Relaxed structures: ZnO/Mg0.25Zn0.75O on GaN(0001)

Each layer is strained to the substrate's lattice, and an alloy is one quasirandom cell.

A superlattice of the two layers (Mg7O48Zn41), relaxed in r2SCAN:
96
Lattice="6.364 0 0 -3.182 5.5114 0 0 0 31.6819" pbc="T T T"
O -0.002 1.838 0.649
O 3.182 1.837 0.625
O -1.591 4.592 0.647
O 1.591 4.593 0.631
Zn 1.596 0.921 1.325
Zn 4.766 0.916 1.328
Zn 0.004 3.678 1.329
Zn 3.177 3.67 1.326
O 1.591 0.919 3.289
O 4.772 0.918 3.291
O 0 3.674 3.292
O 3.181 3.673 3.29
Zn 0 1.836 3.968
Zn 3.181 1.837 3.969
Zn -1.592 4.593 3.968
Zn 1.591 4.593 3.969
O 0 1.837 5.935
O 3.182 1.837 5.936
O -1.591 4.593 5.935
O 1.591 4.593 5.936
Zn 1.591 0.919 6.617
Zn 4.773 0.919 6.617
Zn 0 3.674 6.617
Zn 3.182 3.674 6.617
O 1.591 0.918 8.586
O 4.774 0.918 8.586
O 0 3.674 8.585
O 3.183 3.674 8.586
Zn 0 1.837 9.27
Zn 3.183 1.837 9.27
Zn -1.59 4.593 9.271
Zn 1.591 4.593 9.27
O 0.001 1.838 11.239
O 3.183 1.838 11.238
O -1.59 4.592 11.239
O 1.591 4.592 11.238
Zn 1.592 0.919 11.92
Zn 4.773 0.918 11.921
Zn 0.001 3.675 11.925
Zn 3.182 3.674 11.923
O 1.593 0.919 13.886
O 4.772 0.918 13.886
O 0.001 3.675 13.892
O 3.181 3.674 13.889
Zn 0 1.833 14.565
Zn 3.183 1.837 14.569
Zn -1.594 4.595 14.566
Zn 1.594 4.595 14.572
O -0.002 1.85 16.527
O 3.182 1.837 16.534
O -1.582 4.587 16.53
O 1.576 4.585 16.537
Zn 1.579 0.914 17.199
Zn 4.783 0.915 17.203
Mg -0.006 3.671 17.191
Zn 3.182 3.684 17.2
O 0.021 3.683 19.141
O 1.605 0.929 19.165
O 4.767 0.913 19.17
O 3.173 3.671 19.167
Zn -0.003 1.843 19.83
Mg 3.193 1.844 19.809
Zn -1.587 4.587 19.813
Mg 1.599 4.597 19.819
O -0.001 1.839 21.799
O 3.184 1.839 21.762
O -1.589 4.592 21.784
O 1.591 4.593 21.77
Zn 1.602 0.919 22.462
Zn 4.763 0.914 22.467
Zn 0.005 3.683 22.473
Zn 3.179 3.672 22.463
O 1.582 0.922 24.428
O 4.78 0.921 24.431
O 0 3.657 24.44
O 3.179 3.672 24.428
Mg -0.001 1.827 25.088
Zn 3.181 1.828 25.105
Zn -1.589 4.596 25.101
Zn 1.586 4.595 25.108
O -0.007 1.854 27.039
O 3.179 1.835 27.072
O -1.585 4.588 27.067
O 1.573 4.586 27.076
Zn 1.567 0.918 27.732
Zn 4.786 0.919 27.742
Mg -0.01 3.668 27.731
Zn 3.18 3.683 27.739
O 1.602 0.929 29.699
O 4.763 0.914 29.708
O 0.017 3.686 29.681
O 3.17 3.67 29.708
Zn -0.005 1.844 30.364
Mg 3.189 1.843 30.352
Zn -1.59 4.589 30.359
Mg 1.597 4.598 30.361
